Relaxed structures from a DFT study of In on S's site in free-standing monolayer 2H-MoS2

They can include metastable forms and reference structures, such as a clean host or a free molecule. Learned potentials proposed many of the starting structures, and made any amorphous part.

A slab (InMo36S71, charge -1), relaxed in r2SCAN+rVV10:
108
Lattice="19.0338 0 0 -9.5169 16.4837 0 0 0 19" pbc="T T F"
S 0.015 1.841 7.36
S 3.219 1.828 7.387
S 6.365 1.832 7.446
S 15.838 1.832 7.396
S -1.578 4.542 7.434
S 1.606 4.616 7.389
S 4.782 4.592 7.435
S -0.003 7.325 7.446
S 3.184 7.34 7.446
S 4.727 15.549 7.425
S 7.923 15.55 7.399
S -7.959 15.594 7.436
S -4.757 15.563 7.445
S 9.523 1.832 7.463
S 12.684 1.832 7.455
S 7.949 4.584 7.466
S 11.115 4.582 7.476
S 14.284 4.575 7.47
S -3.171 7.307 7.476
S 6.359 7.338 7.466
S 9.53 7.334 7.483
S 12.697 7.326 7.488
S -4.764 10.07 7.487
S -1.595 10.066 7.472
S 1.58 10.072 7.458
S 4.763 10.077 7.464
S 7.94 10.082 7.477
S 11.107 10.081 7.489
S -6.36 12.831 7.476
S -3.181 12.814 7.472
S -0.012 12.812 7.461
S 3.16 12.809 7.452
S 6.344 12.816 7.456
S 9.519 12.831 7.472
S -1.589 15.561 7.458
S 1.571 15.56 7.451
Mo 18.922 0.079 8.935
Mo 17.452 2.611 8.931
Mo 1.617 2.758 8.868
Mo 3.173 0.034 8.976
Mo 6.341 0.001 9.005
Mo 7.936 2.747 9.016
Mo 11.108 2.742 9.022
Mo 14.285 2.73 9.005
Mo 4.768 2.753 8.979
Mo -3.152 5.46 9.014
Mo 0.028 5.474 8.977
Mo 3.183 5.497 8.979
Mo 6.355 5.5 9.011
Mo 9.527 5.496 9.031
Mo 12.702 5.486 9.035
Mo -4.748 8.233 9.041
Mo -1.58 8.228 9.021
Mo 1.586 8.236 9.006
Mo 4.761 8.245 9.016
Mo 7.937 8.25 9.032
Mo 11.111 8.246 9.044
Mo -6.347 11.002 9.041
Mo -3.174 10.987 9.033
Mo -0.004 10.983 9.02
Mo 3.168 10.986 9.014
Mo 6.344 10.996 9.023
Mo 9.517 11.005 9.037
Mo -4.766 13.747 9.02
Mo -1.592 13.734 9.019
Mo 1.578 13.73 9.01
Mo 4.748 13.732 9
Mo -7.949 13.772 9.016
Mo 7.923 13.755 9.007
Mo -0.004 16.48 9.014
Mo 3.163 16.476 8.999
Mo 6.327 16.474 8.96
S 15.907 1.775 10.549
S 3.122 1.856 10.514
S -1.523 4.453 10.507
S 1.583 4.516 10.512
S 4.755 4.575 10.544
S 4.757 15.567 10.541
S -8.004 15.688 10.508
S 6.332 1.833 10.558
S 9.517 1.825 10.573
S 12.702 1.816 10.565
S 7.931 4.576 10.575
S 11.112 4.569 10.585
S 14.302 4.552 10.575
S -3.148 7.292 10.58
S 0.01 7.29 10.554
S 3.168 7.311 10.558
S 6.343 7.326 10.575
S 9.52 7.327 10.591
S 12.701 7.318 10.595
S -4.756 10.074 10.593
S -1.582 10.061 10.579
S 1.584 10.061 10.569
S 4.754 10.075 10.574
S 7.928 10.086 10.586
S 11.103 10.087 10.596
S -3.179 12.828 10.579
S -0.003 12.817 10.572
S 3.168 12.82 10.564
S 6.339 12.84 10.566
S -6.36 12.858 10.581
S 9.508 12.858 10.577
S -4.782 15.592 10.554
S -1.596 15.57 10.568
S 1.584 15.563 10.564
S 7.906 15.639 10.55
In 0.149 1.92 11.64

A slab (InMo36S71, charge -1, net moment 2 μB), relaxed in HSE06:
108
Lattice="18.902 0 0 -9.451 16.3696 0 0 0 19" pbc="T T F"
S 0.001 1.819 7.348
S 3.174 1.812 7.38
S 6.307 1.819 7.437
S 9.451 1.819 7.448
S 12.594 1.819 7.435
S 15.728 1.811 7.378
S 4.729 4.549 7.435
S 11.025 4.547 7.45
S 14.173 4.549 7.433
S -1.58 4.571 7.378
S 1.581 4.571 7.379
S -3.154 7.282 7.435
S 0 7.29 7.424
S 3.154 7.281 7.436
S 12.6 7.277 7.449
S -4.726 10.004 7.448
S -1.576 10.009 7.441
S 1.576 10.009 7.441
S 4.726 10.004 7.448
S -6.297 12.726 7.437
S -3.146 12.729 7.442
S 0 12.732 7.444
S 3.146 12.729 7.441
S 6.298 12.726 7.436
S 9.451 12.728 7.435
S -7.857 15.444 7.38
S 7.858 15.444 7.379
S -4.712 15.453 7.426
S -1.571 15.458 7.442
S 1.57 15.458 7.441
S 4.713 15.452 7.425
S 7.877 4.547 7.45
S 6.302 7.276 7.45
S 9.451 7.275 7.455
S 7.876 10.003 7.45
S 11.027 10.003 7.45
Mo 0 0.007 8.872
Mo 3.146 0.003 8.948
Mo 15.757 0.003 8.946
Mo -1.569 2.725 8.87
Mo 1.569 2.725 8.872
Mo 0 5.451 8.946
Mo 6.301 -0.001 8.983
Mo 12.601 -0.001 8.981
Mo 4.717 2.724 8.969
Mo 7.873 2.726 8.994
Mo 11.029 2.726 8.993
Mo 14.185 2.724 8.966
Mo -3.142 5.452 8.966
Mo 3.142 5.452 8.968
Mo 6.297 5.455 8.993
Mo 9.451 5.455 9
Mo 12.605 5.455 8.991
Mo -4.722 8.184 8.993
Mo -1.574 8.186 8.981
Mo 1.574 8.186 8.981
Mo 4.722 8.184 8.994
Mo 7.875 8.186 9
Mo 11.027 8.185 8.999
Mo -6.3 10.916 8.994
Mo -3.149 10.914 8.992
Mo 0 10.914 8.991
Mo 3.149 10.914 8.992
Mo 6.3 10.916 8.994
Mo 9.451 10.917 8.993
Mo -4.724 13.642 8.983
Mo -1.575 13.641 8.991
Mo 1.575 13.641 8.991
Mo 4.725 13.642 8.981
Mo -7.876 13.651 8.968
Mo 7.877 13.651 8.968
Mo 0 16.368 8.993
S 3.083 1.817 10.487
S 6.282 1.817 10.53
S 9.451 1.816 10.541
S 12.62 1.817 10.528
S 15.818 1.817 10.484
S -1.54 4.491 10.484
S 1.539 4.491 10.485
S 4.707 4.537 10.522
S 7.87 4.544 10.543
S 11.033 4.543 10.542
S 14.195 4.536 10.52
S -3.139 7.26 10.528
S 0 7.256 10.514
S 3.139 7.261 10.529
S 6.295 7.272 10.543
S 9.451 7.275 10.547
S 12.608 7.272 10.542
S -4.723 10.004 10.541
S -1.573 9.999 10.536
S 1.574 9.999 10.536
S 4.724 10.005 10.541
S 7.876 10.011 10.543
S 11.026 10.01 10.543
S -6.308 12.749 10.53
S -3.153 12.735 10.537
S 0 12.732 10.539
S 3.154 12.736 10.536
S 6.308 12.749 10.529
S 9.451 12.754 10.522
S -7.907 15.52 10.486
S -4.742 15.47 10.516
S -1.58 15.461 10.537
S 1.58 15.461 10.536
S 4.742 15.47 10.514
S 7.907 15.52 10.485
In 0.001 1.818 11.652

A slab (InMo36S71, charge -1), relaxed in HSE06:
108
Lattice="18.902 0 0 -9.451 16.3696 0 0 0 19" pbc="T T F"
S 0.013 1.828 7.339
S 3.199 1.814 7.366
S 6.321 1.82 7.424
S 9.457 1.82 7.441
S 12.596 1.821 7.434
S 15.728 1.821 7.375
S -1.568 4.509 7.416
S 1.594 4.588 7.368
S 4.75 4.561 7.415
S 7.894 4.554 7.445
S -0.003 7.275 7.426
S 3.162 7.291 7.425
S 6.315 7.288 7.445
S 1.569 10.002 7.438
S 4.73 10.008 7.443
S -0.012 12.724 7.44
S 3.137 12.721 7.431
S 6.302 12.728 7.436
S 4.692 15.44 7.402
S 7.869 15.442 7.378
S -7.906 15.487 7.417
S -4.725 15.456 7.424
S -1.578 15.454 7.436
S 1.559 15.453 7.43
S 14.184 4.544 7.45
S 11.037 4.551 7.456
S -3.15 7.257 7.455
S 9.464 7.284 7.462
S 12.608 7.276 7.468
S -4.731 10.001 7.467
S -1.585 9.997 7.451
S 7.885 10.012 7.457
S 11.029 10.011 7.468
S -6.316 12.742 7.456
S -3.16 12.726 7.451
S 9.452 12.742 7.452
Mo 1.607 2.74 8.84
Mo 3.151 0.033 8.947
Mo 18.788 0.078 8.908
Mo 17.329 2.591 8.904
Mo 4.736 2.735 8.949
Mo 0.026 5.437 8.949
Mo 6.281 16.359 8.928
Mo 6.298 0.002 8.975
Mo 7.882 2.729 8.986
Mo 11.031 2.724 8.993
Mo 14.186 2.712 8.978
Mo -3.133 5.424 8.986
Mo 12.613 5.449 9.007
Mo 3.162 5.46 8.95
Mo 6.312 5.463 8.982
Mo 9.461 5.459 9.002
Mo -4.716 8.176 9.012
Mo -1.57 8.171 8.992
Mo 1.575 8.179 8.977
Mo 4.729 8.189 8.987
Mo 7.882 8.193 9.003
Mo 11.033 8.19 9.015
Mo -6.304 10.926 9.012
Mo -3.153 10.911 9.004
Mo -0.004 10.907 8.991
Mo 3.145 10.91 8.985
Mo 6.3 10.92 8.994
Mo 9.45 10.928 9.008
Mo -1.581 13.639 8.99
Mo 1.566 13.636 8.981
Mo 4.714 13.637 8.97
Mo -7.895 13.675 8.988
Mo -4.733 13.652 8.991
Mo 7.868 13.66 8.98
Mo -0.005 16.366 8.984
Mo 3.14 16.362 8.969
S 3.105 1.844 10.477
S 6.288 1.822 10.519
S 9.451 1.813 10.535
S 12.614 1.803 10.527
S 15.793 1.759 10.513
S -1.515 4.425 10.471
S 1.575 4.488 10.475
S 4.723 4.545 10.506
S 7.876 4.545 10.537
S 11.034 4.538 10.548
S 14.201 4.522 10.539
S -3.128 7.243 10.544
S 0.01 7.241 10.517
S 3.147 7.261 10.521
S 6.299 7.276 10.538
S -1.572 9.992 10.542
S 1.573 9.992 10.532
S 4.721 10.006 10.536
S 7.872 10.016 10.55
S -3.158 12.74 10.542
S -0.004 12.729 10.535
S 3.145 12.731 10.526
S -6.317 12.769 10.544
S 6.294 12.752 10.529
S 9.442 12.768 10.541
S -4.748 15.485 10.516
S -1.585 15.463 10.531
S 1.572 15.456 10.526
S 4.723 15.459 10.502
S 7.845 15.531 10.514
S -7.947 15.577 10.471
S 9.454 7.277 10.554
S 12.612 7.268 10.558
S -4.723 10.005 10.556
S 11.025 10.017 10.559
In 0.147 1.904 11.661

A slab (InMo36S71, charge -1), relaxed in HSE06:
108
Lattice="18.902 0 0 -9.451 16.3696 0 0 0 19" pbc="T T F"
S 0.001 1.819 7.358
S 3.178 1.811 7.379
S 6.31 1.817 7.435
S 9.452 1.819 7.446
S 12.594 1.82 7.434
S 15.724 1.815 7.38
S 4.728 4.546 7.435
S 7.877 4.547 7.449
S 11.023 4.548 7.449
S -1.585 4.572 7.382
S 1.576 4.558 7.384
S 14.169 4.551 7.432
S -3.155 7.281 7.435
S -0.001 7.286 7.423
S 3.153 7.275 7.436
S 6.301 7.275 7.45
S 12.599 7.278 7.449
S -4.725 10.003 7.447
S -1.574 10.007 7.439
S 1.577 10.006 7.44
S 4.728 10.003 7.447
S 7.876 10.003 7.45
S 11.027 10.003 7.45
S -6.295 12.725 7.436
S -3.144 12.727 7.44
S 0.003 12.73 7.442
S 3.149 12.728 7.44
S 6.303 12.73 7.436
S 9.453 12.73 7.436
S -7.857 15.441 7.38
S -4.71 15.451 7.426
S -1.568 15.457 7.439
S 1.572 15.457 7.439
S 4.715 15.455 7.422
S 7.868 15.454 7.384
S 9.45 7.276 7.454
Mo 0.025 0.011 8.882
Mo 3.148 0.001 8.949
Mo 15.752 0.012 8.945
Mo -1.576 2.728 8.872
Mo 1.581 2.702 8.881
Mo -0.01 5.448 8.947
Mo 12.602 -0.001 8.979
Mo 4.721 2.72 8.969
Mo 7.875 2.725 8.993
Mo 11.028 2.726 8.992
Mo 14.181 2.727 8.966
Mo 3.141 5.445 8.968
Mo -3.147 5.453 8.967
Mo 6.297 5.453 8.992
Mo 9.45 5.456 8.999
Mo 12.602 5.456 8.991
Mo -4.723 8.184 8.993
Mo -1.574 8.185 8.98
Mo 1.574 8.182 8.98
Mo 4.722 8.182 8.993
Mo 7.874 8.186 8.999
Mo 11.027 8.187 8.999
Mo -6.299 10.916 8.993
Mo -3.147 10.913 8.991
Mo 0.002 10.912 8.988
Mo 3.151 10.913 8.99
Mo 6.302 10.918 8.993
Mo 9.452 10.918 8.993
Mo -7.872 13.65 8.97
Mo -4.721 13.639 8.981
Mo -1.572 13.639 8.988
Mo 1.577 13.64 8.988
Mo 4.727 13.644 8.98
Mo 7.881 13.655 8.968
Mo -3.146 16.367 8.981
Mo 0.002 16.367 8.99
S 3.097 1.807 10.495
S 6.287 1.814 10.529
S 9.452 1.815 10.539
S 12.619 1.816 10.528
S 15.814 1.819 10.488
S -1.545 4.492 10.488
S 1.536 4.481 10.481
S 4.707 4.534 10.522
S 7.87 4.543 10.542
S 11.031 4.544 10.542
S 14.191 4.539 10.521
S -3.139 7.262 10.528
S -0.001 7.254 10.513
S 3.138 7.257 10.528
S 6.294 7.271 10.542
S 9.45 7.276 10.546
S 12.606 7.273 10.542
S -4.722 10.004 10.54
S -1.572 9.998 10.534
S 1.575 9.997 10.534
S 4.724 10.004 10.539
S 7.876 10.011 10.542
S 11.027 10.011 10.543
S -6.303 12.747 10.53
S -3.15 12.734 10.535
S 0.003 12.73 10.536
S 3.156 12.735 10.534
S 6.31 12.752 10.528
S 9.453 12.755 10.523
S -7.893 15.514 10.495
S -4.736 15.467 10.514
S -1.577 15.459 10.535
S 1.582 15.46 10.534
S 4.743 15.471 10.512
S 7.912 15.528 10.481
In -0.111 1.878 11.642

A slab (InMo36S71, charge -2, net moment 1 μB), relaxed in r2SCAN+rVV10:
108
Lattice="19.0338 0 0 -9.5169 16.4837 0 0 0 19" pbc="T T F"
S 0.001 1.837 7.453
S 3.218 1.818 7.454
S 6.362 1.826 7.503
S 9.518 1.828 7.515
S 12.673 1.826 7.503
S 15.816 1.816 7.453
S -1.585 4.589 7.47
S 1.588 4.592 7.468
S 4.766 4.582 7.504
S 7.935 4.581 7.52
S 11.101 4.581 7.52
S 14.271 4.581 7.505
S -3.174 7.327 7.512
S 0.001 7.327 7.505
S 3.175 7.329 7.511
S 6.347 7.333 7.524
S 9.518 7.334 7.529
S 12.689 7.333 7.525
S -4.759 10.075 7.525
S -1.585 10.071 7.518
S 1.586 10.072 7.518
S 4.76 10.076 7.524
S 7.933 10.084 7.529
S 11.103 10.084 7.529
S -6.343 12.825 7.516
S -3.166 12.813 7.516
S 0 12.812 7.516
S 3.166 12.812 7.515
S 6.344 12.825 7.515
S 9.518 12.836 7.519
S -7.915 15.573 7.473
S -4.737 15.556 7.494
S -1.577 15.557 7.51
S 1.577 15.557 7.51
S 4.735 15.555 7.492
S 7.915 15.571 7.471
Mo -0.002 0.035 8.992
Mo 3.196 0.012 9.034
Mo 15.837 0.009 9.033
Mo 1.625 2.715 8.961
Mo 4.768 2.737 9.043
Mo 14.268 2.736 9.044
Mo 17.41 2.709 8.962
Mo -3.165 5.485 9.049
Mo 0.003 5.481 9.042
Mo 3.168 5.487 9.047
Mo 7.934 2.743 9.07
Mo 11.101 2.743 9.07
Mo 6.345 5.495 9.069
Mo 9.518 5.496 9.078
Mo 12.691 5.494 9.07
Mo -4.754 8.241 9.077
Mo -1.582 8.237 9.067
Mo 1.583 8.238 9.066
Mo 4.756 8.242 9.076
Mo 7.931 8.25 9.083
Mo 11.105 8.249 9.083
Mo -6.342 10.999 9.079
Mo -3.168 10.987 9.076
Mo 0 10.985 9.074
Mo 3.169 10.987 9.076
Mo 6.343 10.999 9.079
Mo 9.518 11.007 9.08
Mo -4.749 13.738 9.065
Mo -1.582 13.73 9.071
Mo 1.582 13.73 9.071
Mo 4.749 13.737 9.064
Mo -7.928 13.761 9.06
Mo 7.928 13.76 9.059
Mo -3.162 16.476 9.059
Mo 0 16.477 9.069
Mo 3.162 16.476 9.058
S 3.135 1.824 10.592
S 6.338 1.824 10.616
S 9.517 1.825 10.625
S 12.697 1.823 10.616
S 15.9 1.82 10.593
S -1.561 4.5 10.573
S 1.566 4.503 10.574
S 4.746 4.565 10.604
S 7.927 4.575 10.627
S 11.109 4.575 10.627
S 14.29 4.564 10.605
S -3.159 7.307 10.621
S 0.001 7.299 10.611
S 3.161 7.308 10.62
S 6.34 7.324 10.63
S 9.518 7.329 10.636
S 12.695 7.323 10.631
S -4.755 10.075 10.633
S -1.583 10.063 10.629
S 1.584 10.063 10.628
S 4.756 10.075 10.632
S 7.931 10.088 10.635
S 11.104 10.088 10.635
S -6.346 12.845 10.623
S -3.17 12.821 10.627
S 0 12.816 10.629
S 3.171 12.821 10.627
S 6.346 12.845 10.623
S 9.517 12.86 10.619
S -7.946 15.645 10.589
S -4.759 15.575 10.608
S -1.586 15.564 10.623
S 1.586 15.564 10.623
S 4.758 15.573 10.607
S 7.944 15.644 10.59
In 0 1.878 11.547

A slab (InMo36S71, charge -2, net moment 3 μB), relaxed in r2SCAN+rVV10:
108
Lattice="19.0338 0 0 -9.5169 16.4837 0 0 0 19" pbc="T T F"
S 0 1.833 7.389
S 3.192 1.826 7.418
S 15.842 1.827 7.419
S -1.591 4.596 7.422
S 1.591 4.596 7.421
S -7.919 15.556 7.423
S 7.919 15.556 7.423
S 6.349 1.833 7.478
S 9.517 1.832 7.492
S 12.686 1.833 7.479
S 4.76 4.579 7.476
S 7.933 4.579 7.493
S 11.102 4.579 7.494
S 14.275 4.579 7.477
S -3.176 7.33 7.479
S 0 7.335 7.469
S 3.176 7.33 7.478
S 6.344 7.326 7.494
S 9.517 7.325 7.499
S 12.69 7.326 7.495
S -4.759 10.071 7.492
S -1.586 10.076 7.486
S 1.587 10.076 7.486
S 4.76 10.071 7.492
S 7.931 10.073 7.495
S 11.103 10.073 7.495
S -6.343 12.816 7.479
S -3.17 12.818 7.485
S 0 12.819 7.488
S 3.171 12.818 7.485
S 6.344 12.817 7.479
S 9.517 12.817 7.476
S -4.748 15.56 7.465
S -1.581 15.567 7.484
S 1.582 15.567 7.484
S 4.749 15.56 7.466
Mo 0 0.021 8.924
Mo -1.576 2.736 8.922
Mo 1.577 2.736 8.921
Mo 3.165 0.008 8.993
Mo 6.342 -0.002 9.029
Mo 9.517 -0.001 9.041
Mo 12.693 -0.002 9.03
Mo 15.87 0.008 8.994
Mo 4.744 2.741 9.015
Mo 7.926 2.745 9.042
Mo 11.109 2.745 9.043
Mo 14.291 2.742 9.016
Mo -3.16 5.488 9.016
Mo 0.001 5.48 8.995
Mo 3.161 5.487 9.015
Mo 6.34 5.49 9.042
Mo 9.517 5.492 9.049
Mo 12.695 5.49 9.042
Mo -4.753 8.238 9.044
Mo -1.587 8.238 9.032
Mo 1.587 8.238 9.031
Mo 4.754 8.238 9.043
Mo 7.93 8.242 9.05
Mo 11.105 8.242 9.05
Mo -6.343 10.994 9.043
Mo -3.171 10.988 9.042
Mo 0 10.988 9.04
Mo 3.172 10.988 9.042
Mo 6.344 10.994 9.043
Mo 9.517 10.996 9.042
Mo -7.934 13.749 9.016
Mo -4.761 13.738 9.029
Mo -1.586 13.737 9.039
Mo 1.587 13.737 9.039
Mo 4.761 13.738 9.03
Mo 7.935 13.749 9.016
S 3.103 1.829 10.543
S 15.932 1.828 10.544
S -1.547 4.514 10.542
S 1.548 4.514 10.542
S -7.965 15.633 10.539
S 7.965 15.633 10.54
S 6.322 1.829 10.582
S 9.517 1.829 10.594
S 12.713 1.829 10.583
S 4.737 4.566 10.576
S 7.925 4.574 10.598
S 11.109 4.575 10.598
S 14.298 4.566 10.577
S -3.16 7.308 10.586
S 0 7.3 10.569
S 3.161 7.308 10.585
S 6.337 7.322 10.598
S 9.517 7.324 10.602
S 12.697 7.322 10.598
S -4.756 10.073 10.596
S -1.583 10.067 10.591
S 1.584 10.067 10.591
S 4.757 10.072 10.596
S 7.932 10.082 10.598
S 11.103 10.082 10.598
S -6.353 12.841 10.584
S -3.178 12.826 10.59
S 0 12.819 10.592
S 3.179 12.825 10.59
S 6.354 12.841 10.584
S 9.517 12.844 10.578
S -4.778 15.578 10.568
S -1.591 15.57 10.59
S 1.592 15.57 10.59
S 4.779 15.578 10.569
In 0.001 1.827 11.611

A slab (InMo36S71, charge +1), relaxed in HSE06:
108
Lattice="18.902 0 0 -9.451 16.3696 0 0 0 19" pbc="T T F"
S 0 1.818 7.126
S 3.146 1.842 7.185
S 6.297 1.829 7.238
S 9.451 1.826 7.244
S 12.605 1.829 7.236
S 15.757 1.842 7.183
S -1.594 4.532 7.182
S 1.594 4.531 7.182
S 4.731 4.55 7.239
S 7.877 4.551 7.25
S 11.025 4.551 7.249
S 14.171 4.55 7.238
S -3.158 7.269 7.236
S 0 7.275 7.218
S 3.159 7.268 7.236
S 12.597 7.276 7.25
S -4.732 10.002 7.246
S -1.579 10.002 7.234
S 1.579 10.002 7.234
S 4.733 10.001 7.246
S -6.312 12.73 7.241
S -3.156 12.731 7.236
S 0 12.733 7.234
S 3.156 12.731 7.235
S 6.312 12.73 7.24
S 9.451 12.727 7.244
S -7.899 15.451 7.187
S -4.728 15.461 7.223
S -1.577 15.465 7.235
S 1.576 15.465 7.234
S 4.728 15.461 7.221
S 7.9 15.451 7.186
S 6.305 7.275 7.251
S 9.451 7.276 7.254
S 7.879 10.002 7.253
S 11.024 10.002 7.253
Mo 3.118 0.019 8.739
Mo 15.785 0.019 8.738
Mo 0 0.055 8.69
Mo -1.528 2.702 8.686
Mo 1.528 2.701 8.687
Mo 0 5.421 8.733
Mo 6.291 0.007 8.778
Mo 9.451 0.003 8.785
Mo 12.612 0.007 8.777
Mo 4.706 2.732 8.779
Mo 7.87 2.73 8.794
Mo 11.032 2.73 8.793
Mo 14.196 2.732 8.777
Mo 3.143 5.439 8.777
Mo 15.759 5.439 8.776
Mo 6.298 5.455 8.797
Mo 9.451 5.457 8.801
Mo 12.604 5.455 8.796
Mo -4.724 8.18 8.793
Mo -1.575 8.174 8.775
Mo 1.576 8.174 8.775
Mo 4.724 8.18 8.794
Mo 7.876 8.185 8.803
Mo 11.026 8.185 8.802
Mo -6.305 10.917 8.797
Mo -3.153 10.912 8.786
Mo 0 10.909 8.78
Mo 3.153 10.912 8.786
Mo 6.305 10.917 8.796
Mo 9.451 10.916 8.801
Mo -4.736 13.647 8.78
Mo -1.579 13.644 8.781
Mo 1.579 13.644 8.78
Mo 4.736 13.647 8.778
Mo 7.888 13.657 8.782
Mo 11.014 13.657 8.783
S 3.062 1.816 10.285
S 6.28 1.818 10.331
S 9.452 1.817 10.338
S 12.622 1.818 10.33
S 15.84 1.817 10.284
S -1.526 4.475 10.282
S 1.525 4.475 10.282
S 4.713 4.54 10.335
S 7.873 4.544 10.347
S 11.03 4.544 10.346
S 14.189 4.54 10.334
S 0 7.238 10.303
S -3.138 7.259 10.329
S 3.138 7.259 10.33
S 6.296 7.274 10.347
S 12.607 7.273 10.346
S -4.723 10.004 10.339
S -1.573 9.994 10.326
S 1.573 9.995 10.326
S 4.723 10.005 10.339
S 7.874 10.008 10.349
S 11.028 10.008 10.349
S -3.156 12.738 10.328
S 0 12.732 10.326
S 3.157 12.738 10.328
S 9.451 12.746 10.339
S -6.309 12.75 10.334
S 6.309 12.751 10.333
S -7.916 15.54 10.287
S -4.757 15.48 10.308
S -1.583 15.464 10.328
S 1.584 15.464 10.327
S 4.757 15.48 10.306
S 7.915 15.541 10.286
S 9.451 7.275 10.351
In 0.013 1.815 11.874

A slab (InMo36S71, net moment 1 μB), relaxed in HSE06:
108
Lattice="18.902 0 0 -9.451 16.3696 0 0 0 19" pbc="T T F"
S 0 1.831 7.249
S 3.183 1.82 7.281
S 15.719 1.82 7.281
S -1.584 4.557 7.3
S 1.584 4.556 7.3
S -4.716 15.45 7.339
S -7.896 15.459 7.314
S 4.716 15.45 7.34
S 7.896 15.459 7.314
S 6.312 1.821 7.351
S 9.451 1.82 7.363
S 12.59 1.821 7.35
S 4.735 4.552 7.353
S 7.88 4.551 7.369
S 11.022 4.551 7.369
S 14.167 4.552 7.352
S -3.157 7.275 7.36
S 0 7.276 7.35
S 3.157 7.275 7.36
S 6.305 7.28 7.375
S 9.451 7.281 7.38
S 12.597 7.28 7.375
S -4.732 10.003 7.375
S -1.577 10 7.366
S 1.578 10 7.366
S 4.732 10.003 7.375
S 7.879 10.007 7.381
S 11.023 10.007 7.381
S -6.311 12.732 7.366
S -3.151 12.725 7.362
S 0 12.725 7.363
S 3.151 12.725 7.363
S 6.311 12.732 7.366
S 9.451 12.734 7.37
S -1.571 15.455 7.356
S 1.571 15.455 7.356
Mo 0.001 0.075 8.82
Mo 1.588 2.683 8.78
Mo 17.314 2.684 8.779
Mo 3.139 0.012 8.856
Mo 6.299 0 8.895
Mo 12.603 0 8.895
Mo 15.764 0.012 8.857
Mo 4.722 2.723 8.885
Mo 7.875 2.727 8.911
Mo 11.027 2.727 8.911
Mo 14.181 2.723 8.885
Mo 0 5.429 8.867
Mo 3.148 5.44 8.889
Mo 15.754 5.441 8.889
Mo 6.301 5.455 8.915
Mo 9.451 5.457 8.922
Mo 12.601 5.455 8.914
Mo -4.724 8.181 8.919
Mo -1.575 8.174 8.906
Mo 1.575 8.174 8.906
Mo 4.725 8.181 8.92
Mo 7.876 8.188 8.928
Mo 11.026 8.188 8.928
Mo -6.304 10.92 8.923
Mo -3.151 10.911 8.916
Mo 0 10.907 8.912
Mo 3.151 10.91 8.916
Mo 6.304 10.92 8.923
Mo 9.451 10.922 8.928
Mo -4.729 13.644 8.903
Mo -1.576 13.639 8.908
Mo 1.576 13.639 8.908
Mo 4.73 13.644 8.903
Mo -7.887 13.663 8.906
Mo 7.887 13.663 8.906
Mo 0 16.367 8.907
S 3.095 1.806 10.407
S 6.286 1.815 10.446
S 12.616 1.816 10.446
S 15.807 1.806 10.406
S -1.544 4.458 10.391
S 1.544 4.458 10.391
S 4.714 4.533 10.444
S 14.189 4.534 10.443
S 0 7.239 10.436
S -4.746 15.475 10.428
S 4.746 15.475 10.428
S -7.906 15.551 10.409
S 7.907 15.551 10.409
S 9.451 1.814 10.457
S 7.872 4.541 10.464
S 11.03 4.541 10.464
S -3.14 7.251 10.452
S 3.14 7.251 10.453
S 6.296 7.27 10.469
S 9.451 7.274 10.474
S 12.606 7.27 10.469
S -4.724 10.004 10.467
S -1.574 9.992 10.458
S 1.574 9.992 10.458
S 4.724 10.004 10.467
S 7.875 10.011 10.475
S 11.027 10.011 10.475
S -3.154 12.736 10.456
S 0 12.73 10.456
S 3.155 12.736 10.456
S -6.308 12.756 10.458
S 6.308 12.756 10.458
S 9.451 12.757 10.463
S -1.581 15.461 10.45
S 1.581 15.461 10.451
In 0.005 1.886 11.751
